Relaxed point defects in DyNaW2O8 (P2/c)

Each is one defect in a periodic cell, named by the atoms that it adds and removes. Nearby atoms may have rearranged, and its site needn't be the most stable one. Unless it was free, the lattice is the bulk crystal's, which may come from another functional.

Na in place of one Dy atom (Dy7Na9O64W16, charge -1, atomic moments summing to 0.8 μB), loosely relaxed in r2SCAN:
96
Lattice="0 -11.2304 0 -0.4416 -5.6152 10.2639 -10.3449 -5.6152 0.2197" pbc="T T T"
O -1.4 -5.086 0.031
O -1.327 -10.827 0.174
O -3.478 -11.873 0.488
O -3.424 -6.23 0.539
O -8.992 -14.637 0.641
O -3.817 -9.203 0.708
O -9.093 -8.97 0.731
O -3.807 -3.528 0.73
W -7.8 -15.825 1.265
W -7.845 -10.183 1.337
Na -0.054 -7.173 1.276
Na -5.255 -13.022 1.416
Na -5.203 -7.413 1.365
W -2.609 -4.564 1.431
W -2.655 -10.213 1.517
Dy -10.398 -7.073 1.499
O -1.362 -3.357 2.048
O -6.64 -14.813 2.075
O -6.654 -9.145 2.052
O -1.464 -9.023 2.14
O -7.032 -11.842 2.241
O -6.975 -6.254 2.293
O -9.128 -16.441 2.607
O -1.44 -11.664 2.723
O -9.058 -10.699 2.744
O -1.446 -5.939 2.786
O -3.621 -10.684 3.059
O -3.527 -5.023 3.051
O -9.159 -13.52 3.313
O -3.884 -13.335 3.295
O -9.198 -7.85 3.28
O -3.887 -7.676 3.281
W -7.985 -12.275 3.82
W -7.925 -6.654 3.84
Dy -0.191 -4.131 3.868
Dy -10.501 -15.367 4.037
Na -5.341 -15.033 3.971
Na -5.341 -9.443 3.958
W -2.753 -12.271 4.069
W -2.743 -6.656 4.093
O -1.489 -13.485 4.65
O -6.766 -13.231 4.624
O -1.468 -7.853 4.642
O -6.794 -7.691 4.653
O -7.092 -16.245 4.838
O -7.099 -10.603 4.885
O -9.246 -17.237 5.176
O -9.257 -11.636 5.204
O -1.53 -10.82 5.275
O -1.539 -5.213 5.328
O -3.683 -11.828 5.626
O -3.699 -6.209 5.634
O -9.294 -14.587 5.834
O -3.986 -9.154 5.815
O -4.007 -14.781 5.861
O -9.31 -8.968 5.851
W -8.043 -15.804 6.391
Dy -0.278 -12.673 6.398
W -8.044 -10.186 6.414
Na -5.45 -12.996 6.522
Na -5.451 -7.425 6.526
Dy -10.615 -12.674 6.648
W -2.854 -10.189 6.632
W -2.853 -15.807 6.657
O -6.892 -14.775 7.186
O -1.603 -14.589 7.211
O -6.915 -9.15 7.233
O -1.587 -8.972 7.198
O -7.201 -17.433 7.417
O -7.214 -11.825 7.417
O -9.358 -16.441 7.718
O -1.642 -11.639 7.839
O -9.367 -10.819 7.771
O -1.649 -6.008 7.869
O -3.805 -16.25 8.209
O -3.802 -10.608 8.159
O -9.426 -19.077 8.404
O -9.407 -13.484 8.396
O -4.131 -13.237 8.417
O -4.099 -7.695 8.392
W -8.159 -17.874 8.964
Dy -0.395 -15.365 9.009
W -8.144 -12.269 8.975
Na -5.556 -15.035 9.072
Na -5.558 -9.442 9.085
Dy -10.7 -15.368 9.182
W -2.915 -12.279 9.221
W -2.97 -6.657 9.205
O -1.74 -13.523 9.73
O -7.009 -13.331 9.746
O -7.009 -18.899 9.763
O -1.694 -7.852 9.764
O -7.354 -16.247 9.995
O -7.276 -10.681 9.987
O -9.454 -17.171 10.265
O -9.456 -11.662 10.321

Na in place of one W atom (Dy8Na9O64W15, charge -5), loosely relaxed in r2SCAN:
96
Lattice="0 -11.2304 0 -0.4416 -5.6152 10.2639 -10.3449 -5.6152 0.2197" pbc="T T T"
O -1.403 -10.773 0.098
O -1.36 -5.145 0.083
O -3.521 -11.82 0.456
O -3.492 -6.164 0.489
O -9.324 -14.377 0.634
O -3.836 -9.155 0.732
O -3.781 -3.511 0.742
O -9.104 -9.027 0.797
W -7.695 -10.183 1.29
Na -5.259 -7.293 1.336
Na -7.737 -15.642 1.403
Na -5.217 -12.975 1.383
Dy -10.323 -12.769 1.449
W -2.682 -10.217 1.489
W -2.618 -4.563 1.511
Dy -10.236 -7.062 1.572
O -6.67 -8.951 1.963
O -1.455 -9.028 2.12
O -1.338 -3.409 2.111
O -6.695 -11.498 2.289
O -6.766 -6.172 2.548
O -6.94 -13.885 2.591
O -1.531 -11.722 2.632
O -9.013 -11.017 2.552
O -1.465 -6.051 2.689
O -9.231 -16.681 2.789
O -3.599 -4.986 3.047
O -3.632 -10.664 3.053
O -3.923 -13.342 3.293
O -9.085 -7.999 3.281
O -3.897 -7.658 3.265
O -9.353 -13.527 3.353
W -7.731 -12.603 3.602
W -7.882 -6.663 3.845
Na -5.413 -9.425 3.883
Dy -10.429 -15.432 4.003
Na -5.43 -15.006 3.996
W -2.756 -12.295 4.048
Dy -10.327 -9.921 4.04
W -2.738 -6.638 4.074
O -1.497 -13.481 4.635
O -1.53 -7.837 4.697
O -7.067 -10.716 4.767
O -6.802 -7.72 4.753
O -7.079 -16.249 4.922
O -6.908 -13.266 5
O -9.261 -11.652 5.141
O -1.545 -10.827 5.225
O -1.585 -5.142 5.22
O -9.185 -17.321 5.319
O -3.696 -11.847 5.608
O -3.72 -6.193 5.615
O -9.32 -14.653 5.842
O -3.97 -9.177 5.788
O -9.31 -9.061 5.826
O -4 -14.762 5.873
W -8.008 -10.347 6.309
W -8.058 -15.837 6.444
Na -5.457 -7.461 6.523
Dy -10.582 -18.393 6.613
W -2.833 -15.813 6.635
Na -5.455 -13.009 6.607
W -2.825 -10.207 6.6
Dy -10.466 -12.699 6.654
O -6.868 -9.275 7.117
O -1.585 -14.634 7.247
O -1.59 -9.022 7.213
O -6.888 -14.842 7.258
O -7.3 -11.924 7.297
O -7.175 -17.464 7.476
O -9.395 -10.868 7.713
O -9.366 -16.482 7.774
O -1.698 -11.704 7.779
O -1.727 -6.115 7.76
O -3.813 -10.597 8.143
O -3.807 -16.233 8.19
O -9.355 -19.119 8.333
O -9.447 -13.534 8.392
O -4.183 -13.241 8.436
O -4.118 -7.687 8.411
W -8.158 -17.907 8.995
W -8.101 -12.132 9.048
Na -5.563 -15.019 9.096
Na -5.578 -9.412 9.05
Dy -10.609 -15.282 9.209
W -2.985 -12.22 9.19
W -2.948 -6.649 9.187
Dy -10.58 -20.998 9.323
O -7.037 -13.349 9.739
O -7.252 -10.692 9.699
O -7.002 -18.917 9.819
O -1.819 -13.46 9.769
O -1.716 -7.831 9.82
O -7.284 -16.223 9.95
O -9.557 -11.69 10.234
O -9.457 -17.199 10.257

Na in place of one W atom (Dy8Na9O64W15, charge -4, atomic moments summing to 0.8 μB), loosely relaxed in r2SCAN:
96
Lattice="0 -11.2304 0 -0.4416 -5.6152 10.2639 -10.3449 -5.6152 0.2197" pbc="T T T"
O -1.382 -10.772 0.099
O -1.341 -5.148 0.118
O -3.505 -11.806 0.47
O -3.471 -6.163 0.496
O -9.265 -14.39 0.632
O -3.82 -9.149 0.74
O -3.794 -3.505 0.738
O -9.109 -9.034 0.782
W -7.705 -10.18 1.289
Na -5.247 -7.3 1.331
Dy -0.067 -7.036 1.291
Na -7.63 -15.663 1.403
Na -5.219 -12.962 1.398
W -2.667 -10.209 1.497
W -2.633 -4.545 1.519
Dy -10.232 -7.046 1.551
O -6.672 -8.956 1.959
O -1.411 -9.013 2.081
O -1.351 -3.393 2.111
O -6.72 -11.498 2.293
O -6.753 -6.183 2.549
O -6.96 -13.884 2.586
O -1.51 -11.704 2.645
O -9.035 -10.989 2.56
O -1.468 -6.022 2.712
O -9.212 -16.639 2.752
O -3.609 -10.642 3.063
O -3.603 -4.978 3.056
O -9.382 -13.525 3.294
O -3.911 -13.323 3.296
O -9.099 -7.971 3.272
O -3.903 -7.653 3.266
W -7.743 -12.598 3.607
W -7.88 -6.655 3.841
Na -5.408 -9.415 3.886
Dy -10.434 -15.437 4.007
Na -5.431 -15.006 3.98
Dy -10.348 -9.883 4.05
W -2.741 -12.287 4.059
W -2.753 -6.635 4.086
O -1.486 -13.478 4.648
O -7.077 -10.715 4.742
O -1.541 -7.84 4.682
O -6.815 -7.72 4.748
O -7.086 -16.247 4.922
O -6.919 -13.258 4.997
O -9.259 -11.665 5.114
O -1.538 -10.829 5.242
O -1.584 -5.156 5.236
O -9.204 -17.308 5.304
O -3.687 -11.849 5.618
O -3.728 -6.2 5.63
O -9.322 -14.654 5.842
O -3.974 -9.182 5.8
O -9.304 -9.056 5.832
O -4.008 -14.764 5.861
W -8.004 -10.349 6.292
W -8.068 -15.845 6.442
Na -5.458 -7.469 6.524
Dy -10.572 -18.393 6.634
W -2.854 -15.816 6.628
Na -5.449 -13.026 6.609
Dy -10.473 -12.713 6.636
W -2.826 -10.209 6.608
O -6.867 -9.29 7.11
O -1.592 -14.636 7.236
O -1.593 -9.012 7.209
O -6.895 -14.862 7.263
O -7.306 -11.937 7.282
O -7.195 -17.5 7.467
O -9.405 -10.882 7.671
O -9.363 -16.508 7.787
O -1.674 -11.689 7.798
O -1.702 -6.086 7.787
O -3.807 -16.235 8.189
O -3.797 -10.608 8.161
O -9.385 -19.166 8.436
O -9.459 -13.532 8.393
O -4.146 -13.259 8.442
O -4.114 -7.68 8.416
W -8.149 -17.914 9.007
W -8.103 -12.15 9.024
Na -5.571 -9.426 9.044
Na -5.56 -15.023 9.102
Dy -10.642 -21.107 9.199
Dy -10.623 -15.29 9.202
W -2.962 -12.227 9.197
W -2.947 -6.649 9.198
O -7.027 -13.345 9.731
O -7.28 -10.692 9.671
O -7.006 -18.937 9.832
O -1.766 -13.449 9.779
O -1.721 -7.838 9.818
O -7.303 -16.237 9.941
O -9.58 -11.653 10.206
O -9.459 -17.265 10.296

Dy in place of one O atom (Dy9Na8O63W16, charge +1), loosely relaxed in r2SCAN:
96
Lattice="0 -11.2304 0 -0.4416 -5.6152 10.2639 -10.3449 -5.6152 0.2197" pbc="T T T"
O -9.004 -11.806 0.199
O -1.232 -10.812 0.191
O -1.391 -5.139 0.22
O -3.396 -11.782 0.467
O -3.511 -6.179 0.518
O -8.843 -14.898 0.642
O -3.709 -9.159 0.685
O -3.864 -3.486 0.747
O -9.216 -9.005 0.774
W -7.722 -5.069 1.218
Na -5.21 -7.511 1.295
Dy -0.067 -1.567 1.323
Dy -7.511 -13.293 1.381
Dy -0.332 -6.934 1.382
W -7.886 -10.212 1.489
W -2.58 -10.187 1.496
W -2.739 -4.533 1.563
Na -4.765 -12.849 1.657
O -6.51 -15.158 1.901
O -6.567 -9.195 2.029
O -1.367 -8.935 2.094
O -1.508 -3.309 2.152
O -6.97 -6.473 2.35
O -9.102 -16.588 2.621
O -9.444 -10.712 2.674
O -1.376 -11.581 2.765
O -1.582 -5.921 2.815
O -9.13 -13.347 2.974
O -3.592 -10.678 3.007
O -3.728 -5 3.085
O -6.507 -12.724 3.343
O -3.97 -7.673 3.288
O -3.756 -13.356 3.448
O -9.21 -7.952 3.375
W -8.017 -11.739 3.663
W -7.987 -6.733 3.943
Dy -10.441 -15.335 4.001
Na -5.386 -14.958 3.971
Na -5.335 -9.416 3.958
Dy -0.318 -4.077 3.987
W -2.68 -12.185 4.126
W -2.882 -6.619 4.126
O -1.558 -7.803 4.632
O -1.422 -13.386 4.724
O -7.128 -16.21 4.783
O -6.842 -7.699 4.801
O -7.102 -10.518 4.907
O -9.249 -17.236 5.245
O -9.37 -11.47 5.191
O -1.51 -10.719 5.297
O -1.651 -5.18 5.355
O -3.644 -11.766 5.665
O -3.796 -6.177 5.685
O -9.27 -14.546 5.77
O -4 -9.115 5.849
O -4.059 -14.724 5.885
O -9.348 -8.911 5.954
W -8.012 -15.754 6.355
Dy -0.311 -7.035 6.36
Dy -0.303 -12.611 6.485
W -8.127 -10.172 6.474
Na -5.372 -12.915 6.596
Na -5.463 -7.461 6.611
W -2.916 -15.752 6.681
W -2.844 -10.121 6.655
O -6.829 -14.696 7.045
O -1.645 -14.545 7.248
O -1.609 -8.908 7.233
O -7.299 -11.953 7.288
O -6.912 -9.239 7.284
O -7.141 -17.337 7.392
O -9.287 -16.355 7.82
O -1.644 -11.554 7.907
O -9.347 -10.822 7.865
O -1.634 -5.98 7.872
O -3.809 -16.232 8.238
O -3.814 -10.6 8.192
O -9.491 -13.54 8.321
O -9.436 -18.999 8.431
O -4.078 -7.679 8.418
O -4.131 -13.271 8.452
W -8.145 -17.776 8.906
W -8.129 -12.454 8.867
Dy -0.403 -15.331 8.984
Dy -0.411 -9.72 9.041
Na -5.593 -15.228 9.137
Na -5.56 -9.487 9.128
W -3.001 -12.205 9.219
W -2.919 -6.644 9.179
O -7.056 -19.034 9.585
O -7.038 -13.584 9.588
O -1.73 -13.42 9.782
O -1.7 -7.868 9.786
O -7.162 -10.991 9.937
O -7.271 -16.569 10.258
O -9.364 -11.877 10.355

Dy in place of one O atom (Dy9Na8O63W16, charge +3), loosely relaxed in r2SCAN:
96
Lattice="0 -11.2304 0 -0.4416 -5.6152 10.2639 -10.3449 -5.6152 0.2197" pbc="T T T"
O -1.177 -10.852 0.168
O -1.341 -5.176 0.163
O -3.338 -11.912 0.477
O -3.585 -9.296 0.473
O -3.445 -6.354 0.474
O -9.077 -14.398 0.683
O -3.923 -3.767 0.696
O -9.133 -8.945 0.75
Dy -5.387 -5.549 1.089
W -8.262 -15.857 1.264
W -7.928 -10.209 1.33
Dy -0.087 -7.039 1.308
Dy -0.094 -1.482 1.26
Na -5.193 -12.828 1.368
W -2.505 -10.224 1.467
Na -5.147 -8.353 1.499
W -2.525 -4.565 1.5
O -1.351 -8.94 2.075
O -1.457 -3.265 2.113
O -7.096 -11.897 2.28
O -6.864 -9.249 2.308
O -7.028 -6.193 2.334
O -9.264 -10.853 2.628
O -1.4 -11.618 2.733
O -1.558 -5.935 2.69
O -9.13 -16.328 2.849
O -3.783 -5.091 2.888
O -3.564 -10.601 2.971
O -9.257 -13.483 3.296
O -3.901 -13.272 3.267
O -9.224 -7.803 3.3
O -3.959 -7.706 3.272
W -7.985 -12.282 3.864
Dy -0.248 -9.687 3.945
W -7.962 -6.646 3.948
Dy -0.174 -4.112 3.903
Na -5.307 -14.998 4.117
W -2.763 -12.225 4.06
Na -5.342 -9.528 4.142
W -2.841 -6.637 4.071
O -1.518 -13.437 4.65
O -6.832 -13.349 4.597
O -1.548 -7.789 4.648
O -6.822 -7.695 4.702
O -7.073 -16.235 4.907
O -7.133 -10.671 4.852
O -9.301 -11.616 5.206
O -1.616 -5.158 5.231
O -9.213 -17.258 5.285
O -1.556 -10.807 5.32
O -3.728 -11.743 5.585
O -3.772 -6.153 5.583
O -9.326 -8.968 5.85
O -3.994 -14.716 5.872
O -9.304 -14.57 5.876
O -3.988 -9.09 5.898
Dy -0.289 -12.652 6.424
W -8.056 -10.168 6.395
W -8.016 -15.764 6.451
Na -5.432 -12.975 6.457
Na -5.469 -7.309 6.527
W -2.846 -15.771 6.615
Dy -10.575 -12.699 6.672
W -2.866 -10.163 6.661
O -6.909 -9.103 7.129
O -6.909 -14.679 7.229
O -1.581 -14.561 7.181
O -1.576 -8.965 7.207
O -7.087 -11.784 7.416
O -7.166 -17.348 7.494
O -9.339 -16.393 7.783
O -9.268 -10.835 7.792
O -1.572 -5.974 7.838
O -1.641 -11.606 7.867
O -3.75 -16.264 8.175
O -3.811 -10.639 8.216
O -4.052 -13.339 8.301
O -9.375 -19.06 8.386
O -4.041 -7.677 8.351
O -9.242 -13.441 8.482
Dy -0.39 -15.333 8.89
Na -5.569 -9.209 8.878
W -8.162 -17.827 9.003
Na -5.538 -15.109 8.972
W -7.972 -12.221 8.951
W -2.947 -12.313 9.13
Dy -10.702 -15.355 9.187
W -2.906 -6.651 9.152
O -1.67 -13.469 9.742
O -1.652 -7.884 9.734
O -7.003 -18.835 9.811
O -6.724 -13.035 9.955
O -7.364 -10.528 9.957
O -7.346 -16.167 10.074
O -9.513 -17.213 10.322
O -9.387 -11.596 10.334

Dy in place of one O atom (Dy9Na8O63W16, charge +5), loosely relaxed in r2SCAN:
96
Lattice="0 -11.2304 0 -0.4416 -5.6152 10.2639 -10.3449 -5.6152 0.2197" pbc="T T T"
O -1.098 -10.902 0.16
O -1.266 -5.222 0.176
O -3.543 -9.322 0.411
O -3.378 -6.437 0.446
O -3.317 -11.934 0.463
O -9.117 -14.525 0.681
O -9.166 -8.952 0.737
Na -5.498 -8.696 0.731
O -3.803 -3.871 0.693
O -6.48 -15.286 1.201
W -8.166 -15.885 1.332
Dy -0.094 -7.091 1.274
Na -5.215 -12.922 1.351
W -7.963 -10.191 1.367
W -2.497 -10.249 1.429
Dy -10.393 -7.122 1.495
Dy -5.139 -5.847 1.524
W -2.385 -4.553 1.499
O -1.341 -8.952 2.016
O -1.35 -3.245 2.132
O -7.1 -11.866 2.295
O -6.909 -9.15 2.28
O -7.064 -6.168 2.491
O -9.291 -10.853 2.649
O -1.371 -11.635 2.723
O -1.556 -5.978 2.674
O -9.209 -16.337 2.771
O -3.522 -10.591 2.949
O -4.159 -7.507 3.047
O -3.673 -4.985 2.98
O -3.879 -13.278 3.218
O -9.242 -13.505 3.276
O -9.215 -7.788 3.408
W -8.011 -12.272 3.864
Dy -0.32 -9.699 3.895
W -2.739 -12.248 4.025
Na -5.335 -9.435 3.969
W -2.939 -6.639 4.004
Na -5.319 -14.886 4.069
W -7.984 -6.633 4.064
Dy -10.498 -9.744 4.186
O -1.702 -7.88 4.525
O -1.512 -13.468 4.648
O -6.854 -13.296 4.652
O -7.173 -10.551 4.757
O -6.844 -7.639 4.857
O -7.108 -16.075 5.028
O -9.292 -11.639 5.246
O -1.628 -5.267 5.214
O -1.57 -10.828 5.303
O -9.205 -17.152 5.36
O -3.724 -11.784 5.542
O -3.803 -6.212 5.551
O -4.055 -9.141 5.845
O -4.023 -14.795 5.865
O -9.409 -14.537 5.862
O -9.343 -9.012 5.956
Dy -0.452 -7.139 6.305
Na -5.332 -13.004 6.408
Dy -0.326 -12.651 6.426
W -7.963 -10.15 6.367
W -8.104 -15.634 6.508
W -2.837 -15.817 6.595
W -2.938 -10.209 6.619
Na -5.462 -7.327 6.638
O -1.576 -14.607 7.143
O -7.027 -11.829 7.128
O -6.848 -9.123 7.19
O -1.663 -8.984 7.167
O -7.31 -14.298 7.55
O -7.094 -17.058 7.555
O -9.377 -16.372 7.776
O -1.662 -11.624 7.849
O -1.523 -5.993 7.845
O -9.04 -10.915 7.924
O -3.71 -16.341 8.142
O -3.854 -10.726 8.174
O -4.069 -13.444 8.289
O -9.301 -19.013 8.354
O -9.556 -13.45 8.426
O -4.002 -7.74 8.377
W -7.995 -12.532 8.507
Na -5.592 -15.452 8.63
Dy -0.446 -9.741 8.935
W -8.153 -17.756 9.002
Na -5.506 -9.288 9.016
Dy -10.721 -20.976 9.081
W -2.968 -12.389 9.091
W -2.871 -6.7 9.161
O -6.936 -18.753 9.716
O -1.629 -13.508 9.666
O -6.798 -12.589 9.84
O -1.64 -7.927 9.773
O -7.33 -16.066 10.116
O -9.452 -17.238 10.344
O -9.087 -11.519 10.377

Dy in place of one O atom (Dy9Na8O63W16, charge -1), loosely relaxed in r2SCAN:
96
Lattice="0 -11.2304 0 -0.4416 -5.6152 10.2639 -10.3449 -5.6152 0.2197" pbc="T T T"
O -8.963 -11.835 0.243
O -1.305 -10.801 0.159
O -1.357 -5.17 0.207
O -3.435 -11.803 0.491
O -3.492 -6.205 0.518
O -9 -14.862 0.711
O -3.748 -9.152 0.7
O -3.794 -3.535 0.688
O -9.2 -9.015 0.757
W -7.73 -5.055 1.203
Na -5.221 -7.495 1.335
Dy -7.574 -13.406 1.424
Dy -0.308 -6.994 1.353
W -7.868 -10.234 1.498
W -2.62 -10.197 1.496
Na -4.82 -13.006 1.567
Dy -10.342 -7.188 1.565
W -2.69 -4.561 1.555
O -6.426 -15.169 1.938
O -6.559 -9.203 2.041
O -1.386 -8.959 2.097
O -1.478 -3.326 2.148
O -6.995 -6.457 2.32
O -9.116 -16.591 2.627
O -1.402 -11.611 2.748
O -9.426 -10.713 2.666
O -1.558 -5.961 2.794
O -9.167 -13.337 3.043
O -3.606 -10.669 3.03
O -3.689 -4.998 3.08
O -3.96 -7.667 3.298
O -3.76 -13.355 3.399
O -6.54 -12.812 3.425
O -9.236 -7.944 3.38
W -7.999 -11.752 3.676
Dy -10.428 -15.361 3.989
Na -5.383 -14.992 3.954
Na -5.332 -9.412 3.957
W -7.935 -6.711 3.954
Dy -0.257 -4.05 3.98
W -2.687 -12.2 4.119
W -2.857 -6.615 4.125
O -1.556 -7.805 4.647
O -7.123 -16.209 4.812
O -1.44 -13.394 4.751
O -6.778 -7.717 4.76
O -7.081 -10.508 4.913
O -9.358 -11.455 5.187
O -9.254 -17.221 5.259
O -1.526 -10.715 5.278
O -1.643 -5.166 5.335
O -3.663 -11.771 5.658
O -3.784 -6.173 5.681
O -9.292 -14.538 5.759
O -4.048 -14.726 5.888
O -3.999 -9.11 5.859
O -9.332 -8.899 5.959
W -8.04 -15.752 6.373
Dy -0.288 -7.033 6.36
W -8.097 -10.167 6.473
Na -5.402 -12.933 6.574
W -2.838 -10.132 6.643
Na -5.464 -7.441 6.595
Dy -10.592 -18.245 6.719
W -2.902 -15.758 6.687
O -6.852 -14.7 7.093
O -1.603 -8.919 7.234
O -1.631 -14.566 7.26
O -7.306 -11.927 7.291
O -6.898 -9.216 7.293
O -7.137 -17.341 7.395
O -9.316 -16.371 7.808
O -9.38 -10.832 7.807
O -1.646 -11.572 7.889
O -1.657 -6.008 7.857
O -3.814 -16.226 8.242
O -3.808 -10.606 8.192
O -9.472 -13.555 8.296
O -4.146 -13.273 8.435
O -4.085 -7.669 8.424
O -9.397 -19.014 8.468
W -8.11 -17.756 8.932
W -8.166 -12.402 8.89
Dy -0.392 -9.712 9.031
Na -5.607 -15.15 9.113
Na -5.561 -9.448 9.121
Dy -10.707 -20.982 9.238
W -3 -12.218 9.204
W -2.923 -6.642 9.2
O -6.953 -18.928 9.718
O -7.037 -13.469 9.658
O -1.738 -13.442 9.758
O -7.254 -10.839 9.845
O -1.704 -7.866 9.799
O -7.329 -16.385 10.144
O -9.48 -11.821 10.258

Dy in place of one O atom (Dy9Na8O63W16, charge +2, atomic moments summing to 0.9 μB), loosely relaxed in r2SCAN:
96
Lattice="0 -11.2304 0 -0.4416 -5.6152 10.2639 -10.3449 -5.6152 0.2197" pbc="T T T"
O -1.189 -10.841 0.177
O -1.34 -5.174 0.16
O -3.351 -11.909 0.486
O -3.612 -9.296 0.5
O -3.443 -6.345 0.488
O -9.124 -14.336 0.694
O -3.913 -3.758 0.695
O -9.118 -8.956 0.754
Dy -5.406 -5.519 1.069
W -8.182 -15.778 1.226
W -7.916 -10.219 1.324
Dy -0.08 -7.049 1.306
Na -5.196 -12.881 1.37
W -2.526 -10.232 1.482
Na -5.148 -8.287 1.511
Dy -10.373 -7.066 1.526
W -2.524 -4.564 1.511
O -1.366 -8.952 2.088
O -1.448 -3.271 2.121
O -7.087 -11.909 2.273
O -6.837 -9.265 2.291
O -7.02 -6.198 2.32
O -9.251 -10.867 2.627
O -9.208 -16.438 2.736
O -1.44 -11.637 2.734
O -1.545 -5.941 2.696
O -3.769 -5.091 2.9
O -3.589 -10.608 2.987
O -9.243 -13.502 3.307
O -3.916 -13.285 3.277
O -9.24 -7.86 3.326
O -3.943 -7.71 3.288
W -7.976 -12.289 3.862
Dy -0.202 -9.738 3.911
W -7.972 -6.634 3.907
Na -5.316 -15.022 4.105
W -2.779 -12.233 4.068
Dy -10.5 -9.723 4.122
Na -5.351 -9.506 4.141
W -2.822 -6.639 4.078
O -6.817 -13.342 4.606
O -1.535 -7.797 4.648
O -1.533 -13.441 4.666
O -6.8 -7.66 4.663
O -7.137 -10.665 4.839
O -7.107 -16.215 4.882
O -9.291 -11.623 5.205
O -9.251 -17.237 5.254
O -1.567 -10.797 5.308
O -1.597 -5.163 5.25
O -3.737 -11.744 5.599
O -3.755 -6.156 5.594
O -3.99 -14.725 5.878
O -9.316 -14.565 5.871
O -3.989 -9.086 5.901
O -9.329 -8.982 5.873
W -8.033 -15.763 6.436
Dy -0.285 -12.654 6.418
W -8.045 -10.184 6.403
Na -5.438 -12.981 6.474
Na -5.47 -7.303 6.508
W -2.835 -15.771 6.632
Dy -10.579 -12.697 6.667
W -2.861 -10.159 6.657
O -6.896 -9.102 7.11
O -6.911 -14.693 7.217
O -1.574 -14.565 7.204
O -1.577 -8.961 7.214
O -7.111 -11.781 7.409
O -7.178 -17.356 7.47
O -9.349 -16.395 7.776
O -9.283 -10.837 7.799
O -1.573 -5.978 7.85
O -1.645 -11.606 7.86
O -3.745 -16.255 8.188
O -3.808 -10.628 8.214
O -4.068 -13.322 8.321
O -9.376 -19.055 8.383
O -4.022 -7.669 8.357
O -9.265 -13.453 8.466
Na -5.558 -9.195 8.861
W -8.163 -17.822 8.992
Na -5.539 -15.096 8.977
W -8.009 -12.22 8.964
W -2.95 -12.299 9.141
Dy -10.71 -20.94 9.154
Dy -10.699 -15.344 9.194
W -2.887 -6.652 9.175
O -1.684 -13.465 9.741
O -6.995 -18.831 9.789
O -1.637 -7.874 9.762
O -7.367 -10.49 9.909
O -6.732 -13.009 9.963
O -7.344 -16.171 10.056
O -9.512 -17.205 10.313
O -9.348 -11.66 10.378

Dy in place of one O atom (Dy9Na8O63W16, charge +4, atomic moments summing to 0.9 μB), loosely relaxed in r2SCAN:
96
Lattice="0 -11.2304 0 -0.4416 -5.6152 10.2639 -10.3449 -5.6152 0.2197" pbc="T T T"
O -1.158 -10.866 0.17
O -1.32 -5.182 0.159
O -3.547 -9.329 0.404
O -3.325 -11.936 0.456
O -3.362 -6.439 0.486
O -9.094 -14.441 0.726
O -3.923 -3.853 0.684
O -9.157 -8.952 0.751
Dy -5.271 -5.685 1.072
W -8.238 -15.899 1.223
Dy -0.087 -7.052 1.32
Dy -0.118 -1.493 1.298
Na -5.184 -12.714 1.391
W -7.947 -10.197 1.35
W -2.504 -10.242 1.451
Na -5.137 -8.541 1.471
W -2.486 -4.582 1.497
O -1.363 -8.949 2.071
O -1.454 -3.269 2.131
O -7.094 -11.875 2.306
O -6.919 -9.193 2.327
O -6.947 -5.674 2.469
O -9.275 -10.865 2.649
O -9.307 -16.484 2.691
O -1.457 -11.638 2.726
O -1.551 -5.942 2.688
O -3.611 -10.616 2.925
O -3.771 -5.122 2.87
O -3.994 -7.712 3.217
O -9.229 -13.515 3.299
O -3.928 -13.299 3.271
O -9.145 -7.792 3.284
W -7.981 -12.285 3.884
Dy -0.255 -9.704 3.92
Dy -0.173 -4.123 3.923
W -2.87 -6.659 4.038
W -7.997 -6.543 3.952
Na -5.31 -15.052 4.113
W -2.793 -12.24 4.054
Na -5.352 -9.509 4.154
O -1.529 -13.437 4.644
O -6.816 -13.343 4.604
O -1.574 -7.816 4.61
O -6.777 -7.56 4.62
O -7.129 -10.659 4.863
O -7.126 -16.142 4.967
O -9.285 -11.624 5.239
O -1.606 -5.201 5.23
O -9.225 -17.253 5.277
O -1.568 -10.806 5.305
O -3.786 -6.161 5.548
O -3.745 -11.739 5.579
O -3.999 -14.73 5.856
O -9.352 -14.568 5.893
O -3.996 -9.087 5.899
O -9.312 -8.965 5.856
Dy -0.305 -12.658 6.426
W -8.034 -10.149 6.407
Dy -0.286 -7.104 6.405
W -8.036 -15.705 6.515
Na -5.422 -12.987 6.452
Na -5.476 -7.285 6.527
W -2.847 -15.784 6.592
W -2.878 -10.168 6.653
O -1.585 -14.564 7.149
O -6.88 -9.076 7.113
O -1.587 -8.969 7.201
O -6.958 -14.601 7.302
O -7.057 -11.778 7.438
O -7.159 -17.303 7.529
O -9.353 -16.394 7.802
O -1.547 -5.968 7.837
O -1.632 -11.609 7.856
O -9.2 -10.788 7.865
O -3.74 -16.285 8.146
O -3.806 -10.664 8.217
O -4.034 -13.369 8.286
O -4.018 -7.691 8.329
O -9.366 -19.054 8.393
O -9.237 -13.42 8.463
Dy -0.432 -15.322 8.866
Na -5.526 -15.165 8.935
W -7.989 -12.21 8.933
Na -5.555 -9.19 8.894
W -8.163 -17.824 9.024
W -2.924 -12.343 9.104
W -2.888 -6.669 9.139
Dy -10.718 -15.355 9.186
O -1.627 -13.479 9.718
O -1.637 -7.894 9.727
O -7.018 -18.839 9.852
O -6.773 -13.006 10.008
O -7.301 -10.505 10.047
O -7.341 -16.156 10.113
O -9.505 -17.224 10.343
O -9.397 -11.601 10.352
